Relaxed structures from a DFT study of these cases:
- H2 adsorbed on AlN(0001), with NH2 on three in four of the top Al atoms and NH3 on the rest, carrying the product of N-H* + MoOCl4 → N-MoOCl3* + HCl
- the reaction MoOCl3* + H2 → MoHOCl2* + HCl on AlN(0001), with NH2 on three in four of the top Al atoms and NH3 on the rest, carrying the product of N-H* + MoOCl4 → N-MoOCl3* + HCl
- the reaction MoOCl3* + H2 → MoHCl3(OH)* on AlN(0001), with NH2 on three in four of the top Al atoms and NH3 on the rest, carrying the product of N-H* + MoOCl4 → N-MoOCl3* + HCl

They can include metastable forms and reference structures, such as a clean host or a free molecule. Learned potentials proposed many of the starting structures, and made any amorphous part.

A slab (Al48Cl3H37MoN60O), relaxed in r2SCAN+rVV10 with the first 57 atoms held:
150
Lattice="10.7517 0 0 -5.3759 9.3113 0 0 0 30" pbc="T T F"
H 1.787 0.009 6
H -0.886 1.552 6
H 1.786 3.095 6
H 7.163 3.113 6
H 4.49 4.656 6
H 1.787 6.216 6
H 7.163 6.199 6
H -0.885 7.759 6
H 1.787 9.303 6
N 7.169 0.002 7.022
N 4.48 1.552 7.023
N 9.854 1.552 7.022
N 1.793 3.106 7.022
N 7.169 3.103 7.022
N -0.896 4.656 7.023
N 4.478 4.656 7.022
N -3.583 6.209 7.023
N 1.793 6.206 7.022
N -0.897 7.76 7.023
N 4.48 7.759 7.023
N -3.583 9.31 7.023
Al 3.621 0.063 7.587
Al 0.896 1.552 7.617
Al 6.199 1.552 7.587
Al 3.62 3.04 7.587
Al -1.755 3.167 7.587
Al 0.823 4.656 7.587
Al 6.272 4.656 7.617
Al -1.755 6.144 7.587
Al 3.62 6.271 7.587
Al 0.896 7.76 7.617
Al 6.199 7.759 7.587
Al 3.621 9.248 7.587
N 3.584 0 9.482
N 8.96 0 9.482
N 0.896 1.552 9.482
N 6.272 1.552 9.482
N -1.792 3.104 9.482
N 3.584 3.104 9.482
N 0.896 4.656 9.482
N 6.272 4.656 9.482
N -1.792 6.208 9.482
N 3.584 6.208 9.482
N -4.48 7.759 9.482
N 0.896 7.759 9.482
Al 1.792 0 10.07
Al 7.168 0 10.07
Al -0.896 1.552 10.07
Al 4.48 1.552 10.07
Al 1.792 3.104 10.07
Al 7.168 3.104 10.07
Al -0.896 4.656 10.07
Al 4.48 4.656 10.07
Al -3.584 6.208 10.07
Al 1.792 6.208 10.07
Al -0.896 7.759 10.07
Al 4.48 7.759 10.07
N -0.886 1.554 11.947
N 7.165 3.11 11.939
N 4.482 4.655 11.947
N 1.79 6.211 11.95
N 1.789 9.305 11.942
N 1.792 0.003 11.951
N 4.478 1.544 11.96
N 1.79 3.097 11.963
N -0.896 4.66 11.95
N 7.162 6.213 11.953
N -0.897 7.763 11.957
N 4.486 7.756 11.958
Al 8.957 0.004 12.546
Al 8.955 3.104 12.55
Al 0.899 1.537 12.586
Al 6.281 1.552 12.551
Al 3.593 3.103 12.557
Al 0.895 4.661 12.558
Al 6.273 4.659 12.57
Al -1.799 6.211 12.567
Al 3.581 6.204 12.566
Al -4.472 7.771 12.584
Al 0.894 7.759 12.582
Al -1.803 9.305 12.587
N 8.958 0.011 14.409
N 6.288 1.556 14.424
N 3.596 3.1 14.443
N 8.947 3.109 14.418
N 0.893 4.654 14.449
N 6.269 4.66 14.438
N -1.804 6.2 14.443
N 3.582 6.205 14.447
N 0.906 1.537 14.48
N -4.474 7.793 14.482
N 0.895 7.756 14.457
N -1.811 9.309 14.486
Al 4.504 1.549 14.984
Al 1.79 3.106 14.985
Al -0.905 4.648 14.992
Al 4.467 7.777 14.978
Al 9.841 1.567 15.053
Al 7.161 3.115 15.059
Al 4.49 4.669 15.069
Al 1.792 6.214 15.103
Al 7.15 6.207 15.079
Al -0.893 7.74 15.087
Al 1.8 9.31 15.054
Al 1.79 0.007 15.181
N 7.079 0.08 16.903
N 4.645 1.365 16.897
N 9.786 1.615 16.856
N 2.034 3.089 16.882
N 7.191 3.26 16.901
N 4.31 4.578 16.922
N -1.011 4.699 16.93
N 1.858 6.274 16.939
N 6.953 6.339 16.883
N -0.85 7.589 16.907
N 4.324 7.83 16.887
N 1.739 0.093 17.15
H 5.612 0.912 17.056
H 2.868 3.723 17.088
H 2.305 2.143 17.153
H -1.928 4.269 17.163
H -0.97 5.698 17.209
H -3.731 7.287 17.234
H 3.428 7.383 17.159
H 4.313 8.793 17.24
H 7.864 0.577 17.317
H 3.976 0.682 17.251
H 4.975 3.926 17.316
H 6.699 4.033 17.322
H 9.158 2.211 17.372
H 4.51 5.43 17.43
H 0.992 6.493 17.416
H 5.094 7.344 17.351
H -1.72 7.532 17.419
H 1.703 8.48 17.35
H -0.19 1.41 17.462
H 4.571 2.146 17.537
H 7.148 2.479 17.541
H -0.326 4.18 17.467
H 2.361 5.588 17.482
H -0.232 8.145 17.48
H 1.3 3.285 17.557
H 7.358 5.774 17.613
Mo 1.815 0.205 18.914
O 3.227 1.097 19.261
Cl 0.609 2.237 19.538
Cl -2.572 7.513 19.657
H 8.297 1.479 19.787
H 7.562 1.604 19.818
Cl 5.195 8.539 19.825

A slab (Al48Cl3H35MoN60O), relaxed in r2SCAN+rVV10 with the first 57 atoms held:
148
Lattice="10.7517 0 0 -5.3759 9.3113 0 0 0 30" pbc="T T F"
H 1.787 0.009 6
H -0.886 1.552 6
H 1.786 3.095 6
H 7.163 3.113 6
H 4.49 4.656 6
H 1.787 6.216 6
H 7.163 6.199 6
H -0.885 7.759 6
H 1.787 9.303 6
N 7.169 0.002 7.022
N 4.48 1.552 7.023
N 9.854 1.552 7.022
N 1.793 3.106 7.022
N 7.169 3.103 7.022
N -0.896 4.656 7.023
N 4.478 4.656 7.022
N -3.583 6.209 7.023
N 1.793 6.206 7.022
N -0.897 7.76 7.023
N 4.48 7.759 7.023
N -3.583 9.31 7.023
Al 3.621 0.063 7.587
Al 0.896 1.552 7.617
Al 6.199 1.552 7.587
Al 3.62 3.04 7.587
Al -1.755 3.167 7.587
Al 0.823 4.656 7.587
Al 6.272 4.656 7.617
Al -1.755 6.144 7.587
Al 3.62 6.271 7.587
Al 0.896 7.76 7.617
Al 6.199 7.759 7.587
Al 3.621 9.248 7.587
N 3.584 0 9.482
N 8.96 0 9.482
N 0.896 1.552 9.482
N 6.272 1.552 9.482
N -1.792 3.104 9.482
N 3.584 3.104 9.482
N 0.896 4.656 9.482
N 6.272 4.656 9.482
N -1.792 6.208 9.482
N 3.584 6.208 9.482
N -4.48 7.759 9.482
N 0.896 7.759 9.482
Al 1.792 0 10.07
Al 7.168 0 10.07
Al -0.896 1.552 10.07
Al 4.48 1.552 10.07
Al 1.792 3.104 10.07
Al 7.168 3.104 10.07
Al -0.896 4.656 10.07
Al 4.48 4.656 10.07
Al -3.584 6.208 10.07
Al 1.792 6.208 10.07
Al -0.896 7.759 10.07
Al 4.48 7.759 10.07
N 1.793 0.001 11.949
N 7.163 3.108 11.943
N -0.898 4.658 11.946
N 4.48 4.655 11.947
N 1.79 6.211 11.947
N -0.892 7.766 11.95
N 1.795 9.308 11.945
N 4.48 1.548 11.963
N -0.888 1.552 11.955
N 1.787 3.096 11.959
N 7.16 6.209 11.952
N 4.485 7.757 11.962
Al 8.959 0.001 12.562
Al 0.9 1.536 12.587
Al 6.285 1.55 12.56
Al 3.586 3.107 12.555
Al 8.952 3.106 12.556
Al 0.893 4.662 12.555
Al 6.268 4.654 12.577
Al -1.795 6.215 12.551
Al 3.58 6.203 12.565
Al -4.47 7.768 12.579
Al 0.899 7.763 12.578
Al -1.801 9.305 12.58
N 8.967 0 14.442
N 6.288 1.544 14.437
N 3.582 3.103 14.443
N 8.946 3.114 14.428
N 0.89 4.657 14.438
N 6.257 4.651 14.447
N -1.797 6.214 14.416
N 3.582 6.202 14.446
N 0.904 7.762 14.447
N 0.912 1.527 14.479
N -4.465 7.782 14.475
N -1.805 9.308 14.476
Al 4.495 1.55 14.963
Al -0.902 1.566 15.049
Al 1.793 3.101 14.992
Al -0.91 4.665 14.982
Al 7.168 6.195 15.048
Al 4.482 7.759 14.986
Al 7.153 3.105 15.088
Al 4.478 4.656 15.091
Al 1.797 6.215 15.086
Al -0.887 7.74 15.072
Al 1.803 9.301 15.084
Al -3.571 9.307 15.179
N 7.099 0 16.935
N 4.555 1.489 16.882
N -0.896 1.784 16.86
N 7.034 3.067 16.913
N 1.612 3.212 16.892
N -1.037 4.701 16.913
N 4.472 4.731 16.939
N 1.761 6.072 16.933
N 7.248 6.058 16.869
N -0.798 7.574 16.879
N 4.541 7.641 16.915
H 5.433 0.987 17.137
H 0.67 2.803 17.075
H 1.599 4.232 17.13
H -1.97 5.157 17.105
N -3.574 9.31 17.135
H 8.954 2.084 17.218
H 4.557 6.623 17.151
H 3.794 0.962 17.306
H 4.598 2.404 17.32
H -1.018 3.758 17.303
H 6.449 5.639 17.324
H 0.957 6.59 17.291
H 5.389 8.045 17.315
H 5.231 4.207 17.365
H -0.328 5.272 17.364
H -3.342 6.9 17.407
H -1.571 7.205 17.411
H 3.757 8.087 17.385
H 1.528 8.437 17.401
H 7.832 0.456 17.463
H -0.53 1.119 17.529
H 6.94 2.225 17.459
H 7.324 3.82 17.518
H 3.645 4.605 17.505
H 2.546 6.261 17.537
H -0.423 8.303 17.468
H 2.194 2.736 17.584
Mo 1.836 0.15 18.891
O 2.044 1.82 19.214
Cl 10.309 0.243 19.587
Cl -1.278 9.162 19.587
Cl -3.742 7.241 19.804

A slab (Al48Cl2H36MoN60O), relaxed in r2SCAN+rVV10 with the first 57 atoms held:
148
Lattice="10.7517 0 0 -5.3759 9.3113 0 0 0 30" pbc="T T F"
H 1.787 0.009 6
H -0.886 1.552 6
H 1.786 3.095 6
H 7.163 3.113 6
H 4.49 4.656 6
H 1.787 6.216 6
H 7.163 6.199 6
H -0.885 7.759 6
H 1.787 9.303 6
N 7.169 0.002 7.022
N 4.48 1.552 7.023
N 9.854 1.552 7.022
N 1.793 3.106 7.022
N 7.169 3.103 7.022
N -0.896 4.656 7.023
N 4.478 4.656 7.022
N -3.583 6.209 7.023
N 1.793 6.206 7.022
N -0.897 7.76 7.023
N 4.48 7.759 7.023
N -3.583 9.31 7.023
Al 3.621 0.063 7.587
Al 0.896 1.552 7.617
Al 6.199 1.552 7.587
Al 3.62 3.04 7.587
Al -1.755 3.167 7.587
Al 0.823 4.656 7.587
Al 6.272 4.656 7.617
Al -1.755 6.144 7.587
Al 3.62 6.271 7.587
Al 0.896 7.76 7.617
Al 6.199 7.759 7.587
Al 3.621 9.248 7.587
N 3.584 0 9.482
N 8.96 0 9.482
N 0.896 1.552 9.482
N 6.272 1.552 9.482
N -1.792 3.104 9.482
N 3.584 3.104 9.482
N 0.896 4.656 9.482
N 6.272 4.656 9.482
N -1.792 6.208 9.482
N 3.584 6.208 9.482
N -4.48 7.759 9.482
N 0.896 7.759 9.482
Al 1.792 0 10.07
Al 7.168 0 10.07
Al -0.896 1.552 10.07
Al 4.48 1.552 10.07
Al 1.792 3.104 10.07
Al 7.168 3.104 10.07
Al -0.896 4.656 10.07
Al 4.48 4.656 10.07
Al -3.584 6.208 10.07
Al 1.792 6.208 10.07
Al -0.896 7.759 10.07
Al 4.48 7.759 10.07
N 1.794 0.001 11.947
N -0.888 1.553 11.946
N 7.164 3.109 11.942
N -0.897 4.662 11.949
N 4.48 4.656 11.949
N 1.79 9.304 11.945
N 4.48 1.546 11.959
N 1.79 3.099 11.961
N 1.791 6.212 11.951
N 7.162 6.209 11.955
N -0.895 7.763 11.957
N 4.485 7.756 11.96
Al 8.957 0.003 12.549
Al 8.956 3.106 12.546
Al 0.899 1.535 12.574
Al 6.281 1.55 12.558
Al 3.593 3.104 12.556
Al 0.893 4.664 12.555
Al 6.269 4.656 12.576
Al -1.798 6.213 12.569
Al 3.581 6.203 12.57
Al -4.47 7.77 12.579
Al 0.895 7.759 12.585
Al -1.801 9.307 12.586
N 8.964 0.008 14.418
N 6.289 1.549 14.43
N -1.795 3.113 14.413
N 3.592 3.098 14.444
N 0.893 4.657 14.443
N 6.26 4.653 14.446
N -1.803 6.207 14.448
N 3.568 0.001 14.481
N 0.906 1.535 14.458
N 3.583 6.206 14.458
N -4.471 7.789 14.471
N 0.898 7.753 14.463
Al 4.5 1.54 15.001
Al -0.904 1.57 15.035
Al 1.799 3.094 14.953
Al -0.904 4.654 14.997
Al 4.477 7.775 14.973
Al 7.173 3.111 15.059
Al 4.482 4.652 15.095
Al 1.797 6.211 15.101
Al 7.146 6.204 15.066
Al -0.895 7.752 15.09
Al 1.804 9.305 15.067
Al 1.793 0.012 15.179
N -0.9 1.707 16.838
N 7.149 0.036 16.916
N 4.718 1.6 16.902
N 1.747 3.195 16.873
N 7.276 3.253 16.906
N 4.513 4.531 16.935
N -1.044 4.724 16.936
N 1.762 6.069 16.949
N 6.923 6.287 16.877
N -0.827 7.628 16.914
N 4.443 7.778 16.912
N 1.69 0.076 17.092
H 5.619 1.107 17.105
H 1.688 4.214 17.107
H -1.977 4.281 17.139
H 4.832 2.594 17.16
H 0.874 2.733 17.165
H -1.021 5.717 17.219
H 5.177 7.123 17.226
H 7.971 0.464 17.329
H 6.459 3.719 17.286
H -3.637 7.19 17.294
H 3.53 7.488 17.251
H 4.653 8.69 17.31
H 9.213 2.256 17.387
H 7.334 2.384 17.423
H 2.474 2.768 17.439
H 5.176 5.163 17.372
H 0.961 6.477 17.42
H -1.7 7.56 17.423
H -0.28 8.299 17.438
H 1.639 8.462 17.387
H -0.282 1.229 17.473
H -0.371 4.229 17.508
H 7.283 5.603 17.526
H 4.041 1.214 17.57
H 3.721 4.446 17.55
H 2.541 6.008 17.585
Mo 1.917 0.206 18.849
O 3.331 1.111 19.266
Cl 0.538 2.021 19.57
Cl -2.699 7.44 19.615
H -4.787 8.854 19.749

A slab (Al48Cl3H37MoN60O), relaxed in r2SCAN+rVV10 with the first 57 atoms held:
150
Lattice="10.7517 0 0 -5.3759 9.3113 0 0 0 30" pbc="T T F"
H 1.787 0.009 6
H -0.886 1.552 6
H 1.786 3.095 6
H 7.163 3.113 6
H 4.49 4.656 6
H 1.787 6.216 6
H 7.163 6.199 6
H -0.885 7.759 6
H 1.787 9.303 6
N 7.169 0.002 7.022
N 4.48 1.552 7.023
N 9.854 1.552 7.022
N 1.793 3.106 7.022
N 7.169 3.103 7.022
N -0.896 4.656 7.023
N 4.478 4.656 7.022
N -3.583 6.209 7.023
N 1.793 6.206 7.022
N -0.897 7.76 7.023
N 4.48 7.759 7.023
N -3.583 9.31 7.023
Al 3.621 0.063 7.587
Al 0.896 1.552 7.617
Al 6.199 1.552 7.587
Al 3.62 3.04 7.587
Al -1.755 3.167 7.587
Al 0.823 4.656 7.587
Al 6.272 4.656 7.617
Al -1.755 6.144 7.587
Al 3.62 6.271 7.587
Al 0.896 7.76 7.617
Al 6.199 7.759 7.587
Al 3.621 9.248 7.587
N 3.584 0 9.482
N 8.96 0 9.482
N 0.896 1.552 9.482
N 6.272 1.552 9.482
N -1.792 3.104 9.482
N 3.584 3.104 9.482
N 0.896 4.656 9.482
N 6.272 4.656 9.482
N -1.792 6.208 9.482
N 3.584 6.208 9.482
N -4.48 7.759 9.482
N 0.896 7.759 9.482
Al 1.792 0 10.07
Al 7.168 0 10.07
Al -0.896 1.552 10.07
Al 4.48 1.552 10.07
Al 1.792 3.104 10.07
Al 7.168 3.104 10.07
Al -0.896 4.656 10.07
Al 4.48 4.656 10.07
Al -3.584 6.208 10.07
Al 1.792 6.208 10.07
Al -0.896 7.759 10.07
Al 4.48 7.759 10.07
N 1.794 -0.001 11.946
N -0.888 1.552 11.948
N 7.164 3.109 11.941
N -0.899 4.661 11.947
N 4.48 4.657 11.946
N 1.793 9.303 11.945
N 4.479 1.546 11.959
N 1.788 3.098 11.961
N 1.792 6.213 11.95
N 7.159 6.21 11.954
N -0.893 7.763 11.957
N 4.485 7.757 11.964
Al 8.956 3.106 12.549
Al 8.958 0.004 12.557
Al 0.899 1.533 12.575
Al 6.283 1.549 12.552
Al 3.592 3.107 12.552
Al 0.891 4.666 12.553
Al 6.267 4.655 12.577
Al -1.8 6.213 12.564
Al 3.582 6.203 12.573
Al -4.47 7.77 12.583
Al 0.897 7.759 12.589
Al -1.801 9.305 12.581
N 8.966 0.014 14.433
N 6.291 1.545 14.421
N -1.796 3.112 14.418
N 3.591 3.101 14.436
N 6.257 4.649 14.447
N 0.889 4.66 14.437
N -1.808 6.208 14.437
N 0.912 1.525 14.46
N 3.585 6.204 14.46
N -4.469 7.793 14.479
N 0.9 7.755 14.468
N -1.805 9.31 14.478
Al 1.799 3.097 14.945
Al 4.504 1.546 14.974
Al -0.897 1.573 15.044
Al -0.909 4.658 14.995
Al 4.475 7.776 14.984
Al 7.169 3.105 15.058
Al 4.481 4.648 15.105
Al 1.796 6.21 15.105
Al 7.145 6.202 15.068
Al -0.894 7.745 15.082
Al 1.804 9.309 15.081
Al 1.804 0.005 15.178
N -0.821 1.824 16.848
N 1.629 3.193 16.836
N 7.128 0.036 16.927
N 4.649 1.551 16.88
N 7.225 3.207 16.907
N 4.457 4.487 16.943
N -1.066 4.748 16.931
N 1.779 6.149 16.949
N 6.914 6.211 16.871
N -0.871 7.59 16.906
N 4.442 7.698 16.908
H 0.682 2.744 16.994
N 1.82 0.121 17.13
H 5.541 1.061 17.128
H 1.584 4.192 17.094
H 4.704 2.523 17.216
H -1.989 4.318 17.155
H -1.042 5.756 17.182
H 5.216 7.058 17.17
H 3.549 7.291 17.194
H 9.169 2.291 17.319
H 6.375 3.639 17.258
H 7.914 0.477 17.392
H 3.917 1.069 17.395
H 7.282 2.332 17.415
H 7.144 5.407 17.435
H -3.611 7.011 17.447
H -1.773 7.586 17.365
H 1.664 8.437 17.362
H -0.431 1.179 17.521
H 2.226 2.722 17.512
H -0.389 4.268 17.508
H 3.655 4.27 17.512
H 5.05 5.113 17.472
H 0.973 6.494 17.455
H -0.312 8.222 17.464
H 4.555 8.545 17.464
H 2.494 5.85 17.592
Mo 1.827 0.001 18.887
O -3.607 7.65 19.257
Cl 4.089 0.067 19.59
Cl 10.284 0.172 19.565
Cl 1.885 2.285 19.756
H 7.543 1.304 24.126
H 6.89 1.656 24.109

A slab (Al48Cl3H37MoN60O), relaxed in r2SCAN+rVV10 with the first 57 atoms held:
150
Lattice="10.7517 0 0 -5.3759 9.3113 0 0 0 30" pbc="T T F"
H 1.787 0.009 6
H -0.886 1.552 6
H 1.786 3.095 6
H 7.163 3.113 6
H 4.49 4.656 6
H 1.787 6.216 6
H 7.163 6.199 6
H -0.885 7.759 6
H 1.787 9.303 6
N 7.169 0.002 7.022
N 4.48 1.552 7.023
N 9.854 1.552 7.022
N 1.793 3.106 7.022
N 7.169 3.103 7.022
N -0.896 4.656 7.023
N 4.478 4.656 7.022
N -3.583 6.209 7.023
N 1.793 6.206 7.022
N -0.897 7.76 7.023
N 4.48 7.759 7.023
N -3.583 9.31 7.023
Al 3.621 0.063 7.587
Al 0.896 1.552 7.617
Al 6.199 1.552 7.587
Al 3.62 3.04 7.587
Al -1.755 3.167 7.587
Al 0.823 4.656 7.587
Al 6.272 4.656 7.617
Al -1.755 6.144 7.587
Al 3.62 6.271 7.587
Al 0.896 7.76 7.617
Al 6.199 7.759 7.587
Al 3.621 9.248 7.587
N 3.584 0 9.482
N 8.96 0 9.482
N 0.896 1.552 9.482
N 6.272 1.552 9.482
N -1.792 3.104 9.482
N 3.584 3.104 9.482
N 0.896 4.656 9.482
N 6.272 4.656 9.482
N -1.792 6.208 9.482
N 3.584 6.208 9.482
N -4.48 7.759 9.482
N 0.896 7.759 9.482
Al 1.792 0 10.07
Al 7.168 0 10.07
Al -0.896 1.552 10.07
Al 4.48 1.552 10.07
Al 1.792 3.104 10.07
Al 7.168 3.104 10.07
Al -0.896 4.656 10.07
Al 4.48 4.656 10.07
Al -3.584 6.208 10.07
Al 1.792 6.208 10.07
Al -0.896 7.759 10.07
Al 4.48 7.759 10.07
N 1.794 0.001 11.947
N -0.887 1.554 11.946
N 7.163 3.11 11.941
N -0.898 4.661 11.946
N 4.48 4.653 11.949
N 1.792 6.212 11.949
N 1.791 9.304 11.943
N 4.478 1.547 11.961
N 1.791 3.099 11.964
N 7.159 6.21 11.953
N -0.894 7.764 11.955
N 4.486 7.755 11.961
Al 8.959 0.003 12.547
Al 8.955 3.106 12.548
Al 0.899 1.536 12.576
Al 6.282 1.551 12.552
Al 3.592 3.105 12.566
Al 0.892 4.665 12.555
Al 6.267 4.657 12.58
Al -1.8 6.213 12.561
Al 3.583 6.2 12.572
Al -4.469 7.771 12.581
Al 0.896 7.758 12.582
Al -1.802 9.306 12.584
N 8.967 0.01 14.415
N 6.291 1.546 14.421
N 8.953 3.111 14.417
N 0.888 4.661 14.44
N -1.807 6.207 14.432
N 0.907 1.532 14.463
N 3.59 3.094 14.462
N 6.258 4.653 14.45
N 3.586 6.199 14.457
N -4.469 7.794 14.478
N 0.901 7.755 14.458
N -1.81 9.309 14.481
Al 4.509 1.537 14.993
Al -0.905 1.568 15.037
Al 1.792 3.1 14.962
Al -0.911 4.658 14.994
Al 4.474 7.771 14.971
Al 7.167 3.107 15.062
Al 4.483 4.649 15.121
Al 1.795 6.213 15.1
Al 7.149 6.203 15.068
Al -0.893 7.742 15.078
Al 1.808 9.306 15.057
Al 1.795 0.011 15.175
N -0.896 1.777 16.841
N 7.143 0.031 16.909
N 4.699 1.415 16.897
N 1.593 3.195 16.861
N 7.201 3.238 16.907
N -1.076 4.762 16.927
N 1.846 6.172 16.942
N 6.947 6.273 16.872
N -0.821 7.59 16.897
N 4.414 7.78 16.895
H 0.658 2.747 17.02
N 4.452 4.538 16.951
N 1.731 0.126 17.131
H 5.624 0.925 17.074
H 1.556 4.197 17.1
H -2.011 4.352 17.144
H 6.341 3.689 17.214
H -1.036 5.779 17.159
H 5.203 7.214 17.244
H 3.537 7.352 17.204
H 7.913 0.53 17.34
H 9.138 2.303 17.315
H 1.764 8.421 17.334
H 4.474 8.698 17.327
H 3.993 0.857 17.368
H 4.735 2.318 17.366
H -3.564 7.122 17.362
H -1.666 7.697 17.443
H -0.137 8.135 17.405
H -0.409 1.244 17.546
H 7.257 2.393 17.461
H 2.222 2.752 17.537
H -0.42 4.276 17.524
H 5.019 5.168 17.504
H 7.16 5.51 17.498
H 2.597 5.757 17.476
H 1.068 6.431 17.531
H 3.792 4.087 17.565
Mo 1.88 0.128 18.887
O -2.012 8.683 19.242
Cl 3.025 2.221 19.441
Cl 6.018 7.596 19.66
Cl 0.039 1.381 19.829
H 5.546 5.741 24.783
H 6.211 5.474 24.974

A slab (Al48Cl3H35MoN60O), relaxed in r2SCAN+rVV10 with the first 57 atoms held:
148
Lattice="10.7517 0 0 -5.3759 9.3113 0 0 0 30" pbc="T T F"
H 1.787 0.009 6
H -0.886 1.552 6
H 1.786 3.095 6
H 7.163 3.113 6
H 4.49 4.656 6
H 1.787 6.216 6
H 7.163 6.199 6
H -0.885 7.759 6
H 1.787 9.303 6
N 7.169 0.002 7.022
N 4.48 1.552 7.023
N 9.854 1.552 7.022
N 1.793 3.106 7.022
N 7.169 3.103 7.022
N -0.896 4.656 7.023
N 4.478 4.656 7.022
N -3.583 6.209 7.023
N 1.793 6.206 7.022
N -0.897 7.76 7.023
N 4.48 7.759 7.023
N -3.583 9.31 7.023
Al 3.621 0.063 7.587
Al 0.896 1.552 7.617
Al 6.199 1.552 7.587
Al 3.62 3.04 7.587
Al -1.755 3.167 7.587
Al 0.823 4.656 7.587
Al 6.272 4.656 7.617
Al -1.755 6.144 7.587
Al 3.62 6.271 7.587
Al 0.896 7.76 7.617
Al 6.199 7.759 7.587
Al 3.621 9.248 7.587
N 3.584 0 9.482
N 8.96 0 9.482
N 0.896 1.552 9.482
N 6.272 1.552 9.482
N -1.792 3.104 9.482
N 3.584 3.104 9.482
N 0.896 4.656 9.482
N 6.272 4.656 9.482
N -1.792 6.208 9.482
N 3.584 6.208 9.482
N -4.48 7.759 9.482
N 0.896 7.759 9.482
Al 1.792 0 10.07
Al 7.168 0 10.07
Al -0.896 1.552 10.07
Al 4.48 1.552 10.07
Al 1.792 3.104 10.07
Al 7.168 3.104 10.07
Al -0.896 4.656 10.07
Al 4.48 4.656 10.07
Al -3.584 6.208 10.07
Al 1.792 6.208 10.07
Al -0.896 7.759 10.07
Al 4.48 7.759 10.07
N 1.793 0.002 11.947
N -0.887 1.554 11.947
N 7.164 3.11 11.942
N -0.898 4.659 11.948
N 4.48 4.653 11.949
N 1.793 6.211 11.95
N 1.792 9.305 11.943
N 4.478 1.548 11.961
N 1.79 3.099 11.965
N 7.158 6.21 11.954
N -0.894 7.764 11.955
N 4.486 7.756 11.962
Al 8.96 0.004 12.55
Al 0.899 1.535 12.579
Al 6.282 1.551 12.552
Al 3.592 3.106 12.565
Al 8.956 3.104 12.551
Al 0.892 4.666 12.555
Al 6.267 4.656 12.578
Al -1.8 6.212 12.558
Al 3.583 6.2 12.573
Al -4.47 7.77 12.582
Al 0.897 7.759 12.58
Al -1.802 9.307 12.582
N 8.968 0.011 14.422
N 6.289 1.546 14.421
N 8.955 3.108 14.421
N 0.888 4.662 14.44
N 6.257 4.652 14.449
N -1.807 6.207 14.429
N 0.907 1.53 14.467
N 3.59 3.096 14.461
N 3.587 6.2 14.459
N -4.468 7.794 14.478
N 0.902 7.755 14.455
N -1.81 9.31 14.481
Al 4.507 1.539 14.992
Al 1.792 3.101 14.959
Al -0.913 4.659 14.992
Al 4.475 7.771 14.975
Al -0.903 1.566 15.051
Al 7.166 3.107 15.062
Al 4.483 4.649 15.122
Al 1.795 6.214 15.101
Al 7.149 6.201 15.065
Al -0.891 7.742 15.07
Al 1.806 9.307 15.059
Al 1.797 0.009 15.176
N 7.129 0.034 16.911
N 4.682 1.427 16.899
N -0.904 1.779 16.857
N 1.59 3.199 16.857
N 7.197 3.235 16.908
N -1.076 4.768 16.926
N 1.844 6.172 16.943
N 6.945 6.269 16.866
N -0.822 7.582 16.887
N 4.408 7.802 16.901
H 0.655 2.751 17.016
N 4.454 4.54 16.953
N 1.809 0.074 17.139
H 5.598 0.929 17.086
H 1.551 4.204 17.091
H -2.009 4.363 17.149
H 6.343 3.697 17.214
H -1.03 5.787 17.156
H 3.526 7.378 17.205
H 7.899 0.534 17.341
H 9.115 2.33 17.28
H 5.19 7.245 17.274
H 1.743 8.429 17.342
H 4.455 8.732 17.308
H 3.96 0.884 17.367
H 4.728 2.336 17.356
H -3.576 7.124 17.353
H -1.687 7.669 17.405
H -0.164 8.139 17.414
H 7.234 2.385 17.456
H 2.218 2.762 17.538
H -0.417 4.283 17.519
H 5.022 5.176 17.498
H 7.157 5.514 17.5
H 2.597 5.768 17.482
H 1.067 6.44 17.53
H -0.434 1.295 17.614
H 3.786 4.106 17.571
Mo 1.734 0.191 18.894
O 0.323 1.083 19.266
Cl 2.982 2.221 19.448
Cl 6.096 7.517 19.657
Cl -1.659 8.532 19.821
